Relaxed structures from a DFT study of these cases:
- bulk wurtzite Ga0.67Sc0.33N; ordered alloy with zigzag chains of the rarer cation, stress-free
- bulk NiAs-type MoN; stress-free
- a shorted capacitor of wurtzite Ga0.67Sc0.33N (0001) between Mo-ended MoN(0001) electrodes; 8 cation planes thick, ordered alloy with zigzag chains of the rarer cation, NiAs-type MoN strained to fit the film, single domain

They can include metastable forms, forms that only their symmetry keeps from distorting, and reference structures, such as a clean host or a free molecule. Many lattices were held, and may come from another functional. Learned potentials proposed many of the starting structures, and made any amorphous part.

A periodic stack of film and electrode (16 Ga, 20 Mo, 40 N and 8 Sc atoms), relaxed in r2SCAN+rVV10 with its third lattice vector free:
84
Lattice="5.7246 0 0 -2.8623 4.9581 0 -2.6183 1.3849 34.4311" pbc="T T T"
Sc 2.853 4.489 0.057
Ga -0.088 3.727 0.155
N 2.982 1.884 1.694
N 0.111 3.207 1.977
N -2.906 4.971 2.154
Sc 2.023 0.117 2.498
Ga -0.958 1.704 2.508
Ga 1.945 3.267 2.598
N -1.046 1.771 4.462
N 1.844 3.176 4.51
N -0.843 4.973 4.628
Sc -2.911 4.968 5.021
Ga 0.001 3.269 5.126
Ga 2.884 1.686 5.178
N 2.941 1.761 7.105
N 0.077 3.19 7.07
N -2.96 4.956 7.153
Sc -0.91 4.951 7.62
Ga -0.946 1.676 7.723
Ga 1.906 3.284 7.726
N -1.007 1.749 9.671
N 1.85 3.213 9.685
N -0.859 4.957 9.723
Ga 2.873 1.661 10.291
Ga -0.003 3.294 10.3
Sc -2.878 4.966 10.262
N 2.926 1.711 12.245
N 0.039 3.242 12.259
N -2.901 4.978 12.382
Ga 1.915 3.277 12.815
Ga -0.961 1.687 12.897
Sc -0.901 4.966 12.992
N 1.848 3.195 14.717
N -1.042 1.729 14.871
N -0.915 4.925 15.195
Ga 0.068 3.208 15.525
Sc -3.02 4.923 15.546
Ga 2.851 1.746 15.599
Ga 1.555 2.665 17.571
Sc -0.668 4.644 17.886
Ga -3.104 5.685 18.399
N -1.238 3.272 19.334
N 1.583 3.266 19.377
N 0.162 5.716 19.374
Mo -1.312 1.631 20.597
Mo 1.589 1.592 20.57
Mo -2.678 4.07 20.577
Mo 0.151 4.081 20.651
N -2.726 5.742 21.875
N 1.594 3.242 21.988
N -1.279 3.269 22.039
N 0.137 5.731 22.057
Mo -1.184 1.565 23.441
Mo 1.452 1.61 23.428
Mo -2.787 4.181 23.426
Mo 0.261 3.988 23.477
N 3.004 2.433 24.727
N -1.269 4.904 24.794
N -4.136 4.92 24.921
N 0.149 2.417 24.959
Mo -1.407 1.648 26.268
Mo 1.717 1.561 26.26
Mo -2.619 3.988 26.258
Mo 0.062 4.166 26.282
N 1.591 3.234 27.633
N -2.71 5.745 27.571
N -1.28 3.256 27.742
N 0.161 5.723 27.805
Mo -1.165 1.595 29.089
Mo 1.482 1.609 29.094
Mo 0.234 3.983 29.11
Mo -2.788 4.185 29.08
N -2.716 2.435 30.47
N -1.275 4.892 30.517
N -4.145 4.899 30.558
N 0.157 2.426 30.666
Mo -1.298 1.593 31.902
Mo 1.594 1.6 31.946
Mo -2.693 4.048 31.912
Mo 0.146 4.076 31.98
N -2.697 2.455 33.192
N -4.127 4.89 33.217
N -1.28 4.901 33.27
Ga 0.129 2.583 34.178
